Relaxed structures from a DFT study of Sn on Si's site at the 90° Shockley partial in Si (Fd-3m)

They can include metastable forms and reference structures, such as a clean host or a free molecule. Learned potentials proposed many of the starting structures, and made any amorphous part.

The defect in the dipole's cell (Si575Sn), relaxed in r2SCAN:
576
Lattice="18.8433 -18.9121 -0.0004 21.0148 18.9121 -0.0003 0 0 15.3992" pbc="T T T"
Si 23.084 -12.991 0.045
Si 18.674 -12.2 0.042
Si 25.257 -12.159 0.035
Si 11.944 -9.827 0.037
Si 14.18 -9.034 0.002
Si 9.705 -5.785 0.05
Si 26.254 9.061 0.002
Si 28.494 9.859 0.037
Si 15.169 12.168 0.035
Si 21.752 12.215 0.042
Si 17.341 13.003 0.045
Si 21.01 -16.15 0.107
Si 16.564 -15.345 0.099
Si 16.46 -12.986 0.053
Si 7.474 -6.653 0.056
Si 9.695 -3.37 0.07
Si 31.774 -2.882 0.125
Si 5.066 -2.746 0.113
Si 35.37 2.761 0.115
Si 8.647 2.896 0.128
Si 30.91 3.442 0.09
Si 4.342 3.569 0.104
Si 30.753 5.834 0.055
Si 32.974 6.695 0.057
Si 23.967 13.003 0.052
Si 17.241 15.356 0.103
Si 23.869 15.362 0.097
Si 19.417 16.165 0.106
Si 37.946 -0.39 0.199
Si 2.481 0.405 0.199
Si 4.738 -0.391 0.265
Si 35.688 0.404 0.264
Si 31.326 -0.602 0.534
Si 9.089 0.618 0.534
Si 29.059 -0.657 1.43
Si 11.359 0.628 1.422
Si 15.743 -0.395 1.686
Si 22.412 -0.384 1.748
Si 18.005 0.396 1.747
Si 24.676 0.404 1.688
Si 26.37 -5.93 1.839
Si 26.431 -3.593 1.798
Si 13.149 -3.471 1.823
Si 19.9 -3.539 1.822
Si 28.654 -2.93 1.794
Si 15.449 -2.74 1.815
Si 22.135 -2.735 1.81
Si 18.282 2.746 1.81
Si 24.938 2.757 1.838
Si 11.775 2.909 1.781
Si 13.989 3.595 1.798
Si 20.517 3.553 1.823
Si 14.054 5.933 1.838
Si 15.3 -9.83 1.932
Si 21.948 -9.844 1.916
Si 28.521 -9.8 1.861
Si 17.531 -9.05 1.918
Si 24.144 -9.04 1.904
Si 30.74 -6.792 1.856
Si 17.561 -6.687 1.874
Si 24.163 -6.697 1.861
Si 13.086 -5.85 1.88
Si 19.793 -5.898 1.864
Si 20.628 5.912 1.864
Si 27.325 5.903 1.906
Si 16.258 6.704 1.861
Si 22.861 6.705 1.875
Si 9.687 6.796 1.857
Si 16.282 9.048 1.904
Si 22.896 9.068 1.918
Si 11.905 9.804 1.861
Si 18.477 9.856 1.916
Si 25.128 9.853 1.932
Si 17.701 -16.139 2.032
Si 19.897 -15.347 2.024
Si 13.104 -13.004 1.991
Si 19.789 -12.991 1.974
Si 15.329 -12.2 1.974
Si 21.986 -12.198 1.964
Si 10.817 -9.019 1.963
Si 10.828 -6.616 1.964
Si 32.916 -5.98 1.964
Si 6.317 -5.884 1.986
Si 32.855 -3.648 2.037
Si 6.244 -3.512 2.024
Si 34.986 -2.758 2.038
Si 8.465 -2.648 2.031
Si 5.439 2.769 2.039
Si 27.197 3.546 1.957
Si 34.223 3.536 2.044
Si 7.568 3.66 2.04
Si 7.508 5.991 1.966
Si 29.6 6.634 1.968
Si 29.611 9.039 1.964
Si 18.44 12.21 1.963
Si 25.104 12.223 1.97
Si 20.637 13.007 1.973
Si 20.532 15.362 2.023
Si 22.729 16.156 2.03
Si 1.41 -0.397 2.118
Si 39.017 0.413 2.117
Si 32.019 2.671 2.067
Si 34.624 -0.411 2.213
Si 5.805 0.422 2.214
Si 8.085 -0.311 2.393
Si 32.346 0.321 2.39
Si 12.373 -0.304 3.417
Si 28.04 0.315 3.409
Si 25.75 -0.397 3.588
Si 14.667 0.405 3.586
Si 29.657 -3.767 3.741
Si 16.551 -3.537 3.747
Si 23.202 -3.529 3.738
Si 18.812 -2.75 3.743
Si 25.425 -2.741 3.714
Si 12.024 -2.645 3.74
Si 19.079 -0.398 3.679
Si 21.334 0.41 3.68
Si 14.996 2.748 3.714
Si 17.217 3.54 3.739
Si 10.773 3.757 3.732
Si 18.642 -9.838 3.848
Si 25.227 -9.826 3.834
Si 27.423 -9.053 3.788
Si 20.856 -9.046 3.836
Si 14.199 -6.664 3.809
Si 20.886 -6.688 3.793
Si 27.426 -6.734 3.768
Si 29.648 -6.068 3.774
Si 16.453 -5.9 3.794
Si 23.1 -5.886 3.781
Si 28.393 2.657 3.776
Si 21.588 2.763 3.752
Si 23.841 3.553 3.762
Si 17.323 5.897 3.781
Si 23.965 5.918 3.798
Si 10.78 6.061 3.769
Si 12.999 6.737 3.767
Si 19.536 6.702 3.793
Si 26.215 6.708 3.827
Si 13.003 9.057 3.788
Si 19.57 9.061 3.836
Si 15.198 9.836 3.833
Si 21.784 9.856 3.848
Si 16.463 -12.984 3.905
Si 23.085 -12.991 3.895
Si 18.677 -12.197 3.893
Si 25.257 -12.159 3.885
Si 11.932 -9.844 3.887
Si 14.171 -9.044 3.853
Si 7.475 -6.65 3.906
Si 9.706 -5.783 3.9
Si 9.695 -3.368 3.92
Si 30.732 3.388 3.924
Si 30.722 5.803 3.904
Si 32.954 6.67 3.908
Si 26.248 9.08 3.863
Si 28.494 9.864 3.888
Si 15.169 12.17 3.883
Si 21.752 12.216 3.892
Si 17.341 13.004 3.894
Si 23.967 13.004 3.901
Si 23.869 15.363 3.947
Si 21.01 -16.149 3.957
Si 16.574 -15.343 3.956
Si 31.776 -2.888 3.976
Si 5.066 -2.746 3.962
Si 37.947 -0.39 4.05
Si 2.481 0.405 4.049
Si 35.385 2.763 3.976
Si 8.647 2.896 3.977
Si 4.343 3.569 3.954
Si 17.241 15.356 3.953
Si 19.417 16.165 3.956
Si 4.738 -0.39 4.115
Si 35.691 0.404 4.115
Si 31.334 -0.607 4.38
Si 9.089 0.618 4.383
Si 29.06 -0.618 5.262
Si 11.358 0.627 5.271
Si 15.741 -0.396 5.536
Si 24.674 0.407 5.536
Si 26.433 -3.587 5.647
Si 28.648 -2.902 5.629
Si 22.412 -0.384 5.597
Si 18.002 0.396 5.598
Si 11.774 2.909 5.63
Si 13.988 3.594 5.646
Si 28.522 -9.801 5.711
Si 30.742 -6.797 5.709
Si 17.56 -6.689 5.724
Si 24.166 -6.693 5.711
Si 13.085 -5.852 5.73
Si 19.793 -5.898 5.713
Si 26.372 -5.925 5.688
Si 13.148 -3.472 5.673
Si 19.9 -3.539 5.672
Si 15.448 -2.741 5.665
Si 22.137 -2.734 5.66
Si 18.275 2.746 5.663
Si 24.967 2.753 5.667
Si 27.272 3.484 5.693
Si 20.506 3.554 5.678
Si 14.054 5.931 5.687
Si 20.626 5.913 5.715
Si 27.337 5.869 5.733
Si 16.258 6.704 5.71
Si 22.858 6.707 5.726
Si 9.687 6.796 5.707
Si 11.907 9.801 5.712
Si 13.095 -13.013 5.838
Si 19.791 -12.99 5.824
Si 15.322 -12.206 5.822
Si 21.988 -12.196 5.814
Si 15.296 -9.835 5.782
Si 21.949 -9.842 5.766
Si 17.528 -9.052 5.768
Si 10.814 -9.022 5.813
Si 24.145 -9.037 5.754
Si 10.827 -6.617 5.813
Si 32.918 -5.982 5.815
Si 6.316 -5.881 5.836
Si 7.509 5.991 5.816
Si 29.596 6.633 5.816
Si 16.281 9.048 5.752
Si 29.609 9.038 5.814
Si 22.894 9.071 5.769
Si 18.476 9.857 5.765
Si 25.123 9.864 5.788
Si 18.44 12.211 5.812
Si 25.102 12.231 5.824
Si 20.637 13.008 5.822
Si 17.706 -16.139 5.886
Si 19.901 -15.346 5.876
Si 32.858 -3.65 5.889
Si 6.244 -3.51 5.875
Si 34.987 -2.756 5.888
Si 8.465 -2.647 5.881
Si 31.962 2.662 5.885
Si 5.441 2.769 5.889
Si 34.185 3.526 5.876
Si 7.569 3.66 5.89
Si 20.532 15.363 5.873
Si 22.729 16.157 5.879
Si 1.411 -0.396 5.968
Si 39.018 0.413 5.968
Si 34.62 -0.409 6.062
Si 5.805 0.423 6.063
Si 8.085 -0.31 6.243
Si 32.338 0.322 6.241
Si 12.371 -0.305 7.266
Si 28.048 0.313 7.261
Si 25.753 -0.395 7.434
Si 14.665 0.405 7.436
Si 19.079 -0.398 7.528
Si 21.334 0.411 7.527
Si 27.424 -9.051 7.637
Si 20.886 -6.688 7.643
Si 27.427 -6.731 7.616
Si 29.646 -6.056 7.617
Si 16.452 -5.9 7.643
Si 23.1 -5.885 7.631
Si 29.652 -3.75 7.579
Si 16.551 -3.538 7.596
Si 23.203 -3.528 7.588
Si 18.812 -2.75 7.592
Si 25.426 -2.739 7.563
Si 12.023 -2.646 7.59
Si 14.99 2.748 7.565
Si 28.399 2.656 7.591
Si 21.601 2.762 7.593
Si 17.208 3.541 7.589
Si 23.864 3.551 7.597
Si 10.773 3.756 7.582
Si 17.32 5.898 7.631
Si 23.968 5.915 7.644
Si 10.78 6.06 7.619
Si 13 6.733 7.617
Si 19.533 6.704 7.643
Si 13.006 9.051 7.636
Si 23.086 -12.99 7.745
Si 18.674 -12.199 7.742
Si 25.258 -12.158 7.735
Si 11.93 -9.847 7.736
Si 18.64 -9.839 7.698
Si 25.228 -9.824 7.683
Si 14.169 -9.046 7.702
Si 20.855 -9.046 7.686
Si 14.198 -6.665 7.659
Si 9.705 -5.785 7.75
Si 26.223 6.683 7.66
Si 19.568 9.062 7.686
Si 26.252 9.065 7.702
Si 15.2 9.833 7.683
Si 21.782 9.858 7.698
Si 28.493 9.862 7.737
Si 15.171 12.167 7.733
Si 21.751 12.218 7.742
Si 17.342 13.004 7.744
Si 21.015 -16.149 7.806
Si 16.559 -15.346 7.798
Si 16.459 -12.986 7.752
Si 7.473 -6.651 7.755
Si 9.694 -3.37 7.77
Si 31.777 -2.887 7.826
Si 5.066 -2.745 7.813
Si 35.362 2.76 7.814
Si 8.647 2.896 7.828
Si 30.73 3.382 7.774
Si 4.346 3.57 7.804
Si 30.719 5.799 7.752
Si 32.951 6.666 7.756
Si 23.964 13.011 7.752
Si 17.242 15.356 7.803
Si 23.867 15.368 7.797
Si 19.418 16.165 7.806
Si 37.945 -0.39 7.899
Si 2.482 0.405 7.9
Si 4.739 -0.39 7.965
Si 35.687 0.404 7.964
Si 31.334 -0.609 8.231
Si 9.089 0.618 8.234
Si 29.062 -0.622 9.116
Si 11.358 0.627 9.122
Si 15.741 -0.396 9.385
Si 22.411 -0.385 9.445
Si 18.001 0.396 9.446
Si 24.674 0.406 9.383
Si 30.744 -6.8 9.548
Si 26.372 -5.926 9.536
Si 26.433 -3.588 9.495
Si 13.147 -3.472 9.522
Si 19.9 -3.54 9.52
Si 28.649 -2.905 9.478
Si 15.447 -2.741 9.515
Si 22.135 -2.734 9.508
Si 18.275 2.746 9.507
Si 24.967 2.752 9.513
Si 11.774 2.908 9.482
Si 27.272 3.484 9.505
Si 13.988 3.594 9.499
Si 20.506 3.554 9.516
Si 14.053 5.931 9.539
Si 15.296 -9.836 9.631
Si 21.949 -9.842 9.615
Si 28.522 -9.802 9.559
Si 17.527 -9.052 9.617
Si 24.145 -9.037 9.603
Si 17.56 -6.69 9.573
Si 24.166 -6.693 9.56
Si 13.084 -5.853 9.579
Si 19.793 -5.899 9.562
Si 20.626 5.913 9.562
Si 27.336 5.868 9.579
Si 16.257 6.704 9.562
Si 22.859 6.707 9.572
Si 9.687 6.795 9.556
Si 16.281 9.048 9.604
Si 22.894 9.071 9.616
Si 11.908 9.798 9.557
Si 18.476 9.857 9.616
Si 25.123 9.863 9.626
Si 17.706 -16.139 9.726
Si 19.9 -15.346 9.721
Si 13.094 -13.014 9.686
Si 19.79 -12.991 9.672
Si 15.321 -12.206 9.671
Si 21.987 -12.196 9.663
Si 10.814 -9.023 9.662
Si 10.827 -6.618 9.662
Si 32.919 -5.986 9.662
Si 6.317 -5.882 9.685
Si 32.86 -3.654 9.736
Si 6.244 -3.511 9.724
Si 34.987 -2.757 9.738
Si 8.465 -2.647 9.731
Si 31.96 2.66 9.737
Si 5.441 2.769 9.74
Si 34.184 3.525 9.726
Si 7.569 3.66 9.741
Si 7.509 5.991 9.666
Si 29.596 6.632 9.663
Si 29.609 9.037 9.662
Si 18.44 12.211 9.663
Si 25.102 12.231 9.668
Si 20.637 13.007 9.673
Si 20.532 15.363 9.723
Si 22.729 16.157 9.731
Si 1.41 -0.396 9.818
Si 39.017 0.413 9.817
Si 34.619 -0.41 9.913
Si 5.806 0.423 9.914
Si 8.085 -0.31 10.094
Si 32.337 0.319 10.092
Si 12.373 -0.304 11.116
Si 28.043 0.31 11.11
Si 25.749 -0.398 11.282
Si 14.667 0.405 11.286
Si 29.66 -3.775 11.415
Si 16.551 -3.538 11.445
Si 23.201 -3.53 11.437
Si 18.811 -2.75 11.441
Si 25.423 -2.743 11.411
Si 12.024 -2.645 11.439
Si 19.078 -0.399 11.376
Si 21.331 0.41 11.374
Si 14.995 2.748 11.415
Si 28.394 2.658 11.408
Si 21.588 2.763 11.433
Si 17.216 3.54 11.439
Si 23.841 3.553 11.431
Si 10.773 3.756 11.433
Si 18.641 -9.839 11.547
Si 25.227 -9.827 11.532
Si 27.424 -9.054 11.486
Si 20.855 -9.047 11.535
Si 14.198 -6.665 11.508
Si 20.885 -6.689 11.492
Si 27.427 -6.736 11.464
Si 29.651 -6.074 11.46
Si 16.452 -5.9 11.493
Si 23.099 -5.887 11.48
Si 17.323 5.897 11.481
Si 23.966 5.918 11.49
Si 10.78 6.061 11.47
Si 12.999 6.737 11.468
Si 19.536 6.702 11.493
Si 26.216 6.705 11.496
Si 13.003 9.056 11.487
Si 19.57 9.061 11.536
Si 26.249 9.079 11.543
Si 15.199 9.834 11.534
Si 21.784 9.856 11.547
Si 16.572 -15.344 11.641
Si 16.462 -12.985 11.6
Si 23.085 -12.991 11.594
Si 18.676 -12.198 11.591
Si 25.257 -12.16 11.584
Si 11.931 -9.845 11.586
Si 14.17 -9.045 11.551
Si 7.475 -6.651 11.605
Si 9.705 -5.784 11.599
Si 9.695 -3.369 11.619
Si 30.729 3.387 11.625
Si 30.721 5.801 11.599
Si 32.953 6.668 11.605
Si 28.494 9.863 11.585
Si 15.169 12.168 11.584
Si 21.752 12.216 11.592
Si 17.341 13.004 11.594
Si 23.967 13.004 11.602
Si 23.868 15.363 11.647
Si 21.01 -16.15 11.656
Si 31.779 -2.898 11.674
Si 5.066 -2.746 11.663
Si 37.945 -0.391 11.749
Si 2.481 0.405 11.749
Si 35.382 2.761 11.652
Si 8.647 2.896 11.678
Si 4.343 3.569 11.653
Si 17.241 15.356 11.653
Si 19.417 16.164 11.656
Si 4.738 -0.391 11.815
Si 35.688 0.404 11.814
Si 31.337 -0.62 12.081
Si 9.09 0.618 12.084
Si 29.06 -0.676 12.936
Si 11.359 0.628 12.972
Si 15.743 -0.395 13.236
Si 24.669 0.404 13.228
Si 27.196 3.535 13.247
Si 26.424 -3.599 13.342
Si 28.647 -2.946 13.309
Si 22.408 -0.385 13.293
Si 18.005 0.396 13.297
Si 24.935 2.755 13.343
Si 11.775 2.909 13.331
Si 13.99 3.595 13.348
Si 28.521 -9.8 13.41
Si 30.74 -6.794 13.404
Si 17.56 -6.688 13.423
Si 24.162 -6.699 13.409
Si 13.086 -5.851 13.429
Si 19.793 -5.899 13.412
Si 26.368 -5.935 13.385
Si 13.148 -3.471 13.372
Si 19.899 -3.54 13.37
Si 15.449 -2.74 13.365
Si 22.134 -2.736 13.358
Si 18.282 2.746 13.36
Si 20.517 3.553 13.371
Si 14.054 5.933 13.388
Si 20.628 5.912 13.413
Si 27.325 5.893 13.409
Si 16.258 6.704 13.411
Si 22.861 6.705 13.423
Si 9.687 6.796 13.406
Si 11.906 9.803 13.41
Si 13.101 -13.009 13.535
Si 19.789 -12.992 13.523
Si 15.326 -12.203 13.52
Si 21.986 -12.198 13.513
Si 15.299 -9.832 13.48
Si 21.947 -9.845 13.465
Si 17.53 -9.051 13.467
Si 10.816 -9.021 13.511
Si 24.143 -9.041 13.453
Si 10.827 -6.616 13.512
Si 32.917 -5.984 13.515
Si 6.317 -5.884 13.535
Si 7.508 5.991 13.516
Si 29.599 6.629 13.512
Si 16.281 9.048 13.454
Si 29.61 9.036 13.512
Si 22.896 9.068 13.467
Si 18.477 9.856 13.466
Si 25.128 9.854 13.481
Si 18.44 12.21 13.513
Si 25.104 12.224 13.521
Si 20.637 13.006 13.523
Si 17.701 -16.139 13.579
Si 19.897 -15.347 13.573
Si 32.858 -3.652 13.59
Si 6.244 -3.512 13.574
Si 34.986 -2.757 13.588
Si 8.465 -2.648 13.581
Si 32.01 2.666 13.564
Si 5.439 2.769 13.589
Si 34.218 3.53 13.56
Si 7.568 3.66 13.59
Si 20.532 15.362 13.573
Si 22.729 16.155 13.58
Si 1.41 -0.397 13.667
Si 39.017 0.412 13.667
Si 34.618 -0.41 13.763
Si 5.805 0.422 13.763
Si 8.085 -0.311 13.943
Si 32.336 0.323 13.941
Si 28.021 0.139 14.938
Si 12.373 -0.304 14.966
Si 25.718 -0.434 15.13
Si 14.667 0.405 15.136
Si 19.082 -0.397 15.228
Si 21.337 0.411 15.227
Si 27.423 -9.052 15.337
Si 20.88 -6.695 15.342
Si 27.426 -6.732 15.316
Si 29.647 -6.059 15.317
Si 16.457 -5.895 15.343
Si 23.093 -5.897 15.33
Si 29.651 -3.755 15.279
Si 16.554 -3.534 15.296
Si 23.188 -3.545 15.287
Si 25.406 -2.768 15.262
Si 18.814 -2.748 15.292
Si 12.024 -2.645 15.289
Si 14.996 2.748 15.264
Sn 28.433 2.651 15.3
Si 21.606 2.762 15.293
Si 17.217 3.54 15.288
Si 23.867 3.554 15.297
Si 10.773 3.756 15.282
Si 17.323 5.897 15.331
Si 23.967 5.916 15.344
Si 10.78 6.061 15.319
Si 12.999 6.737 15.318
Si 19.537 6.702 15.343
Si 13.003 9.057 15.338
Si 18.639 -9.841 15.397
Si 25.227 -9.826 15.383
Si 20.853 -9.051 15.385
Si 14.203 -6.657 15.358
Si 26.222 6.679 15.359
Si 19.57 9.06 15.385
Si 15.199 9.834 15.384
Si 21.785 9.855 15.397
